Relaxed structures: amorphous Ge26Si23Te51

A learned potential made each cell by melting and quenching, and DFT then relaxed it at 0 K.

A cell of the glass, with its volume free (Ge26Si23Te51), relaxed in r2SCAN+rVV10:
100
Lattice="14.6429 0 0 0 14.6429 0 0 0 14.6429" pbc="T T T"
Si 13.004 11.346 0.123
Te 14.227 0.955 0.281
Te 12.221 9.002 0.59
Ge 6.545 1.028 0.69
Ge 8.642 2.98 0.654
Te 0.575 6.194 1.233
Te 10.748 4.914 1.354
Te 3.998 1.624 1.494
Te 2.315 11.878 1.541
Te 6.678 4.3 2.055
Te 9.875 12.148 2.115
Si 12.379 12.51 2.108
Si 12.735 0.202 2.214
Ge 14.218 8.384 2.337
Te 10.395 1.088 2.838
Ge 5.143 13.983 2.819
Si 8.707 5.494 2.865
Te 8.451 7.968 2.924
Te 3.84 8.173 2.902
Te 6.527 11.066 3.245
Si 11.296 3.389 3.339
Ge 1.091 10.317 3.296
Si 0.457 4.917 3.368
Te 2.747 4.073 3.984
Si 13.537 3.287 4.058
Te 14.199 0.856 4.172
Te 13.538 11.644 4.171
Te 12.617 7.682 4.34
Ge 8.556 12.288 4.638
Te 6.588 0.726 4.687
Si 3.39 6.41 4.671
Ge 4.831 9.757 4.8
Te 3.162 13.63 4.836
Te 9.514 4.278 5.036
Si 14.44 6.188 5.191
Ge 2.611 10.985 5.288
Ge 8.568 7.969 5.54
Te 5.538 5.827 5.829
Si 6.235 8.223 6.157
Te 9.812 10.174 6.174
Te 1.725 7.412 6.32
Si 5.23 14.068 6.326
Te 13.499 4.165 6.45
Ge 10.567 6.484 6.357
Te 6.248 11.88 7.015
Si 1.422 11.368 7.425
Te 13.87 10.172 7.503
Te 8.781 1.215 7.681
Te 1.097 13.871 7.774
Te 11.71 13.419 8.189
Te 4.668 0.991 8.303
Te 6.276 8.489 8.682
Ge 9.091 9.199 8.775
Te 9.798 5.768 8.876
Te 13.946 6.407 8.96
Te 1.837 3.256 9.064
Te 6.461 4.317 9.08
Te 2.666 10.021 9.154
Si 6.939 1.9 9.283
Ge 5.163 10.948 9.296
Si 10.574 0.732 9.386
Si 13.871 13.582 9.461
Te 8.826 11.877 9.576
Te 12.173 2.621 9.753
Si 11.765 6.663 10.186
Ge 14.352 9.457 10.172
Ge 3.702 13.897 10.294
Ge 1.109 5.281 10.505
Te 3.338 6.735 10.519
Te 11.583 9.204 10.58
Ge 13.77 0.891 10.861
Si 14.054 11.79 10.962
Si 1.141 2.117 11.218
Ge 6.764 11.501 11.321
Si 7.214 0.809 11.37
Ge 9.523 0.195 11.509
Ge 6.072 5.489 11.628
Si 5.765 13.656 11.577
Te 7.871 7.785 11.766
Ge 10.006 12.451 11.916
Ge 3.062 0.97 12.084
Te 1.433 12.616 12.292
Te 4.31 3.269 12.529
Te 11.723 5.836 12.522
Ge 12.4 12.378 12.65
Te 0.376 4.061 12.687
Te 8.239 4.079 12.759
Si 3.304 7.994 12.752
Ge 10.416 8.199 12.93
Si 12.837 0.112 12.966
Te 4.703 10.084 13.036
Si 6.527 2.217 13.111
Te 0.87 8.615 13.231
Te 10.759 1.441 13.402
Te 8.367 11.326 13.567
Te 5.488 13.44 14.109
Ge 6.653 8.491 14.156
Te 4.643 6.552 14.34
Ge 0.745 11.097 14.291
Ge 2.938 14.467 14.374

A cell of the glass, with its volume free (Ge26Si23Te51), relaxed in r2SCAN+rVV10:
100
Lattice="14.6663 0 0 0 14.6663 0 0 0 14.6663" pbc="T T T"
Te 3.892 4.728 0.047
Si 6.291 5.505 0.086
Te 13.974 4.122 0.452
Te 1.77 7.931 0.457
Si 11.069 8.973 0.615
Ge 11.777 0.503 0.798
Te 6.281 7.974 0.775
Ge 3.546 0.009 1.089
Te 6.078 0.552 1.604
Te 7.542 4.005 1.672
Te 12.371 7.154 1.793
Te 9.469 14.314 1.877
Te 13.334 12.777 2.043
Te 2.068 1.881 2.112
Te 9.654 10.384 2.113
Ge 6.118 12.443 2.225
Te 3.379 12.673 2.737
Si 6.156 7.378 3.22
Te 0.834 9.885 3.401
Ge 11.851 10.976 3.475
Te 12.733 1.717 3.662
Te 4.703 5.376 3.775
Te 0.901 4.827 3.947
Ge 13.184 8.713 4.034
Te 8.487 6.906 4.096
Si 13.18 13.962 4.275
Te 5.073 9.381 4.406
Ge 2.43 8.109 4.675
Te 6.909 13.09 4.723
Te 3.714 2.191 5.055
Ge 14.418 6.787 5.41
Te 11.238 12.762 5.357
Te 0.769 13.489 5.363
Ge 4.386 12.7 5.481
Te 11.99 5.261 5.595
Te 7.845 2.62 5.846
Si 1.89 3.693 5.97
Ge 12.446 2.661 6.139
Si 5.07 5.726 6.279
Si 8.045 7.896 6.363
Ge 4.439 0.264 6.729
Ge 5.661 8.051 6.651
Te 9.101 10.156 6.709
Si 0.031 2.67 6.964
Te 2.128 9.611 7.032
Si 6.88 4.473 7.27
Te 13.227 9.406 7.336
Ge 0.383 0.345 7.409
Ge 10.976 0.989 7.627
Si 6.604 1.185 7.592
Te 2.962 5.286 7.664
Si 11.004 5.774 7.877
Ge 8.595 6.12 7.873
Ge 0.53 7.54 7.868
Te 5.117 11.818 8.102
Si 4.368 9.409 8.25
Te 8.337 14.13 8.322
Si 11.715 7.886 8.592
Te 2.693 0.418 8.784
Te 13 14.2 8.797
Si 9.842 9.204 8.938
Te 6.086 3.097 9.232
Te 14.344 3.751 9.228
Ge 7.538 11.757 9.304
Si 11.859 4.273 9.464
Te 10.209 2.415 9.938
Te 8.103 7.664 9.975
Te 0.32 11.503 10.249
Si 0.356 7.624 10.399
Te 10.615 11.051 10.461
Si 3.789 9.411 10.578
Si 12.683 7.662 10.707
Ge 2.206 13.22 10.92
Ge 0.507 0.637 11.258
Ge 1.5 9.462 11.361
Ge 4.245 11.638 11.407
Ge 6.513 12.635 11.425
Te 11.759 5.511 11.658
Te 1.205 5.612 11.743
Te 5.807 0.497 11.904
Te 4.899 7.536 11.863
Si 11.513 9.257 12.025
Ge 11.955 1.786 12.067
Te 2.526 2.186 12.36
Te 7.369 4.826 12.558
Te 11.104 13.978 12.933
Si 2.978 6.652 13.289
Ge 2.917 14.174 13.337
Te 9.723 8.028 13.371
Te 7.749 11.689 13.56
Ge 1.31 10.309 13.755
Te 0.139 14.391 13.83
Si 7.221 0.855 13.942
Te 12.744 10.355 13.923
Te 3.875 11.25 13.947
Ge 14.1 6.638 14.032
Si 8.227 2.99 14.102
Te 10.747 3.086 14.212
Si 8.84 13.864 14.151
Ge 0.944 2.208 14.467

A cell of the glass, with its volume free (Ge26Si23Te51), relaxed in r2SCAN+rVV10:
100
Lattice="14.5986 0 0 0 14.5986 0 0 0 14.5986" pbc="T T T"
Ge 4.413 11.144 0.124
Te 6.878 12.111 0.124
Te 10.437 7.401 0.195
Te 4.389 4.355 0.349
Te 1.213 7.418 0.267
Te 0.539 11.426 0.349
Ge 8.629 4.586 0.784
Ge 6.438 5.868 0.801
Si 14.089 9.257 0.842
Ge 9.555 0.475 1.061
Te 11.243 2.531 1.183
Te 0.651 1.383 1.412
Te 7.419 2.227 1.358
Ge 5.855 14.133 1.609
Ge 14.183 5.844 1.961
Si 12.935 1.159 2.437
Te 4.411 8.795 2.492
Te 3.811 12.538 2.543
Te 12.174 13.37 2.557
Te 8.91 9.806 2.651
Si 6.026 6.902 2.946
Te 13.943 8.326 3.198
Te 1.695 5.08 3.429
Te 9.753 5.923 3.506
Si 1.01 2.679 3.572
Te 4.817 1.56 3.807
Si 8.028 7.725 3.815
Te 7.884 13.643 3.888
Ge 5.169 10.828 4.003
Ge 4.941 5.004 4.121
Si 7.562 11.189 4.264
Te 13.317 2.399 4.614
Si 2.552 1.551 4.933
Ge 11.722 8.429 4.873
Te 8.424 2.672 4.988
Ge 5.562 14.024 5.227
Te 1.792 9.749 5.284
Te 1.601 13.832 5.264
Ge 10.135 4.698 5.91
Te 12.999 6.23 5.857
Ge 7.501 8.174 6.15
Te 12.238 12.357 6.136
Te 10.206 0.909 6.189
Ge 6.425 4.484 6.157
Ge 4.099 10.477 6.214
Te 3.901 6.131 6.34
Si 12.822 9.94 6.522
Te 8.158 10.665 6.697
Ge 5.151 8.322 6.853
Ge 3.048 2.398 7.114
Ge 6.273 0.581 7.365
Si 0.427 10.008 7.387
Te 8.248 6.043 7.546
Si 5.347 2.869 7.656
Si 1.055 14.146 7.724
Te 1.043 3.959 7.758
Si 8.611 0.68 8.088
Si 13.003 7.065 8.223
Si 3.736 11.791 8.219
Te 11.312 8.94 8.329
Te 13.592 0.872 8.37
Si 1.388 11.941 8.446
Ge 12.354 13.191 8.616
Si 4.663 13.924 8.726
Si 2.783 0.721 8.797
Te 0.731 7.916 8.83
Te 11.846 5.091 9.439
Te 4.995 7.988 9.451
Te 9.793 13.474 9.563
Te 8.82 2.65 9.756
Si 4.315 10.352 10.004
Te 5.044 3.508 10.071
Si 1.242 3.585 10.272
Te 12.987 11.75 10.74
Si 0.939 11.952 10.727
Te 6.517 11.167 10.916
Ge 2.89 1.859 10.957
Ge 13.485 3.654 11.013
Te 9.119 8.258 11.019
Te 5.642 13.841 11.139
Si 10.124 0.976 11.153
Te 2.095 5.724 11.44
Ge 7.247 6.252 11.358
Te 2.416 10.106 11.71
Te 13.209 8.402 11.817
Te 12.434 1.387 11.943
Te 1.341 14.002 12.13
Ge 10.899 6.352 12.158
Te 8.889 4.378 12.675
Si 0.099 6.518 12.74
Ge 3.71 13.148 13.033
Te 8.956 14.467 13.018
Te 13.252 4.602 13.468
Te 6.189 7.674 13.498
Ge 5.922 2.51 13.63
Ge 8.56 9.163 13.575
Si 12.192 9.095 14.091
Te 10.998 11.266 14.072
Te 3.981 0.729 14.516
Ge 13.005 13.087 14.54

A cell of the glass, with its volume free (Ge26Si23Te51), relaxed in r2SCAN+rVV10:
100
Lattice="14.6504 0 0 0 14.6504 0 0 0 14.6504" pbc="T T T"
Si 13.998 13.489 0.09
Te 6.031 10.868 0.339
Si 3.547 10.889 0.383
Ge 2.528 8.737 0.541
Te 13.468 7.432 0.647
Si 1.467 14.196 0.88
Te 6.038 14.591 1.127
Ge 6.359 8.446 1.333
Si 6.535 2.38 1.385
Si 4.207 7.269 1.442
Te 12.462 11.892 1.461
Te 4.247 3.426 1.579
Ge 11.104 4.117 1.69
Si 0.54 8.76 1.881
Te 10.26 8.089 1.991
Ge 2.847 12.554 1.952
Te 8.624 11.539 2.668
Te 1.79 1.222 2.814
Si 8.211 9.083 2.929
Si 14.196 10.65 2.874
Te 9.98 2.078 3.143
Te 13.414 4.378 3.184
Ge 10.016 5.781 3.223
Ge 4.303 14.308 3.207
Si 7.617 2.956 3.379
Te 3.252 5.941 3.394
Te 7.41 5.477 3.526
Si 1.314 11.912 3.708
Ge 10.918 12.166 4.024
Te 1.404 7.919 4.127
Te 12.848 0.195 4.348
Te 4.816 10.057 4.253
Ge 0.725 14.126 4.496
Te 12.471 9.828 4.603
Te 7.311 14.195 5.187
Ge 12.061 3.151 5.344
Ge 13.48 6.182 5.319
Si 6.753 2.017 5.376
Si 2.69 10.912 5.375
Te 8.361 8.885 5.56
Te 4.337 2.632 5.791
Te 10.809 5.805 5.762
Si 5.932 9.162 6.335
Te 0.015 3.995 6.531
Te 3.668 13.006 6.542
Ge 14.039 8.525 6.601
Si 12.289 13.965 6.724
Si 1.415 14.215 6.784
Ge 7.998 6.378 6.917
Te 8.15 3.209 7.133
Te 5.187 6.863 7.069
Te 10.42 12.218 7.078
Te 14.232 12.48 7.333
Te 2.077 9.623 7.474
Ge 8.327 13.824 7.553
Te 12.033 1.35 8.161
Ge 9.427 1.242 8.275
Te 4.605 1.444 8.37
Te 6.109 10.589 8.351
Ge 1.883 1.301 8.514
Te 12.493 8.493 8.802
Ge 3.471 11.548 8.923
Si 0.149 4.764 8.964
Te 10.971 4.472 9.178
Te 2.34 5.897 9.213
Te 8.583 7.638 9.37
Ge 12.926 6.071 9.665
Ge 5.841 7.643 9.747
Ge 7.492 13.67 10.037
Te 1.42 13.683 10.051
Te 0.088 2.772 10.575
Te 8.815 1.159 10.781
Te 5.797 4.845 10.824
Ge 9.121 5.347 10.875
Ge 3.152 3.991 10.972
Te 8.498 11.455 11.017
Te 12.309 13.446 11.082
Te 5.373 0.066 11.365
Te 3.015 9.327 11.35
Ge 13.397 10.016 11.568
Si 3.121 13.68 11.885
Si 13.015 6.07 12.051
Si 10.469 12.254 12.34
Si 13.823 3.94 12.652
Te 10.666 6.221 12.913
Si 14.143 7.967 12.877
Ge 2.806 11.491 12.85
Ge 2.547 5.437 12.976
Te 11.111 9.906 12.975
Si 1.838 7.786 13.06
Ge 6.452 5.252 13.343
Si 12.38 14.629 13.341
Te 2.378 0.828 13.535
Te 11.89 2.452 13.454
Te 7.313 7.687 13.599
Te 0.276 11.369 13.637
Te 7.991 3.286 14.167
Te 10.106 13.907 14.267
Te 0.832 4.117 14.518
Ge 4.387 5.427 14.591

A cell of the glass, with its volume free (Ge26Si23Te51), relaxed in r2SCAN+rVV10:
100
Lattice="14.6952 0 0 0 14.6952 0 0 0 14.6952" pbc="T T T"
Te 3.22 0.386 0.196
Ge 12.086 0.83 0.322
Te 7.94 10.806 0.5
Te 11.191 4.436 0.644
Ge 14.57 8.635 0.562
Te 4.011 10.957 0.791
Te 0.299 12.432 1.023
Si 10.274 11.512 1.264
Ge 13.789 4.053 1.468
Te 3.207 6.976 1.661
Ge 2.077 9.387 1.779
Ge 10.423 6.766 2.204
Te 10.333 13.652 2.629
Te 7.785 6.457 2.721
Te 8.871 2.4 2.911
Te 11.043 9.812 2.943
Te 5.627 14.301 3.143
Te 12.809 2.064 3.159
Te 4.985 3.965 3.194
Te 14.221 8.137 3.202
Te 1.833 1.133 3.336
Ge 13.611 5.564 3.533
Si 7.424 4.23 3.819
Ge 4.304 1.603 4.132
Te 5.122 8.683 4.237
Si 2.838 9.707 4.169
Te 7.5 11.635 4.437
Te 11.214 5.816 4.622
Te 13.982 12.533 4.668
Ge 0.063 2.239 4.94
Ge 10.717 2.974 4.856
Ge 9.051 9.428 4.858
Ge 11.387 12.718 4.903
Ge 7.708 14.47 4.853
Te 2.89 12.113 5.297
Te 0.521 4.757 5.465
Te 1.342 8.496 5.834
Ge 5.88 10.385 6.128
Te 11.053 0.247 6.324
Te 8.006 4.206 6.319
Ge 10.53 10.833 6.355
Si 4.515 1.699 6.523
Ge 13.522 1.063 6.825
Te 4.166 5.707 6.946
Si 1.444 10.733 7.014
Si 5.675 3.675 7.095
Si 14.08 11.845 7.111
Te 6.082 14.542 7.209
Te 7.448 8.693 7.51
Ge 2.316 2.169 7.586
Ge 4.456 11.974 7.586
Si 12.466 10.224 7.71
Te 13.189 7.812 7.805
Te 12.831 3.09 8.339
Te 9.172 12.367 8.326
Si 14.113 13.919 8.267
Te 1.914 14.331 8.796
Te 2.739 10.068 8.998
Te 9.072 1.537 9.136
Ge 4.767 7.301 9.067
Si 5.831 3.334 9.407
Si 8.281 10.171 9.37
Te 3.363 3.125 9.882
Te 0.678 5.467 9.92
Si 11.89 10.521 9.937
Si 11.492 1.758 10.036
Te 6.755 5.622 10.095
Ge 12.598 14.307 10.112
Si 10.931 12.577 10.28
Te 10.085 8.799 10.43
Ge 13.57 7.338 10.56
Ge 2.886 6.536 10.734
Si 7.168 1.947 10.776
Te 6.494 10.651 11.078
Te 5.622 14.55 11.117
Te 11.534 5.371 11.231
Te 14.025 10.457 11.262
Ge 1.763 14.606 11.503
Te 2.578 12.193 12.034
Ge 14.04 14.474 12.128
Ge 11.167 2.815 12.208
Ge 3.641 1.453 12.389
Si 6.14 5.137 12.516
Te 2.697 8.622 12.471
Si 10.091 12.61 12.463
Si 7.892 11.851 12.862
Te 3.613 4.897 12.959
Te 13.673 2.233 13.088
Te 7.473 3.049 13.062
Te 9.91 0.267 13.421
Si 12.125 6.054 13.585
Ge 12.94 9.835 13.691
Te 6.306 13.631 13.679
Te 6.597 7.248 13.771
Te 14.616 6.306 13.908
Si 4.051 7.198 14.021
Te 10.931 8.216 13.993
Si 11.647 11.806 14.04
Si 13.238 13.508 14.22
Si 2.514 12.724 14.48

A cell of the glass, with its volume free (Ge26Si23Te51), relaxed in r2SCAN+rVV10:
100
Lattice="14.804 0 0 0 14.804 0 0 0 14.804" pbc="T T T"
Ge 6.01 4.158 0.298
Ge 4.619 0.627 0.442
Te 4.448 8.782 0.382
Te 0.723 9.474 0.383
Ge 9.883 3.067 0.501
Si 10.442 9.244 0.657
Ge 3.372 11.324 0.853
Te 6.927 13.988 0.875
Ge 9.946 5.286 1.51
Te 7.425 6.16 1.516
Te 13.032 12.313 1.477
Te 2.369 14.366 1.486
Te 10.821 1.257 2.039
Ge 4.842 2.693 1.961
Ge 5.518 12.179 2.079
Te 13.125 8.095 2.761
Si 10.835 9.111 2.981
Te 6.971 10.082 3.02
Te 0.973 4.341 3.156
Te 1.902 10.954 3.406
Si 3.442 3.899 3.538
Ge 11.565 11.372 3.458
Te 6.937 2.681 3.558
Te 9.659 13.09 3.729
Te 10.684 4.585 3.897
Si 6.884 5.186 3.86
Ge 2.385 13.513 4.009
Te 4.539 6.104 4.161
Te 5.122 13.847 4.189
Si 8.089 11.434 4.832
Te 14.268 0.829 4.886
Si 9.881 8.161 5.004
Ge 8.834 5.958 5.145
Si 13.504 8.835 5.15
Si 0.805 2.9 5.244
Te 3.312 2.343 5.607
Te 13.092 11.297 5.587
Si 2.259 10.058 5.697
Te 0.914 7.954 5.942
Ge 6.669 12.915 6.12
Ge 1.692 14.763 6.205
Te 4.61 9.395 6.322
Te 11.846 7.446 6.438
Te 8.977 9.903 6.601
Te 8.313 0.041 6.897
Te 14.788 4.517 7.032
Si 8.765 5.015 7.416
Te 6.432 4.205 7.533
Te 1.658 11.748 7.52
Te 10.45 3.162 7.917
Ge 5.432 12.593 8.228
Si 3.883 10.795 8.298
Te 4.269 0.112 8.468
Te 0.198 0.64 8.774
Ge 0.536 3.165 9.193
Te 9.273 6.751 9.214
Te 11.549 14.051 9.316
Te 13.453 6.851 9.384
Te 2.707 7.257 9.38
Si 7.886 14.696 9.409
Te 13.304 10.836 9.675
Si 6.072 1.229 9.887
Te 7.403 12.231 9.889
Te 3.133 3.362 10.035
Ge 6.747 3.587 10.145
Si 9.269 3.066 10.206
Si 3.701 9.431 10.201
Ge 1.597 13.992 10.59
Ge 9.804 0.653 10.67
Si 0.601 7.56 10.774
Si 10.136 5.136 11.039
Te 5.993 9.007 11.07
Si 12.671 12.772 11.165
Te 13.949 3.402 11.388
Ge 12.492 5.593 11.426
Ge 0.108 9.83 11.438
Ge 2.845 1.192 11.684
Te 9.603 10.09 12.042
Si 2.419 10.178 11.977
Te 5.352 0.632 12.256
Ge 6.213 11.339 12.42
Ge 2.841 4.513 12.507
Te 14.485 13.781 12.578
Si 11.031 12.066 12.713
Ge 1.426 6.51 12.804
Te 3.632 12.233 12.765
Te 8.931 6.391 12.923
Te 9.661 14.224 13.124
Te 5.047 5.673 13.209
Te 11.571 2.929 13.38
Si 12.895 6.917 13.48
Ge 13.588 9.315 13.45
Si 2.493 8.545 13.668
Te 2.126 2.464 13.951
Te 7.724 2.534 13.966
Ge 12.024 0.468 14.531
Si 11.98 10.831 14.509
Te 8.29 10.213 14.588
Te 14.645 5.626 14.703
Ge 10.809 6.966 14.665
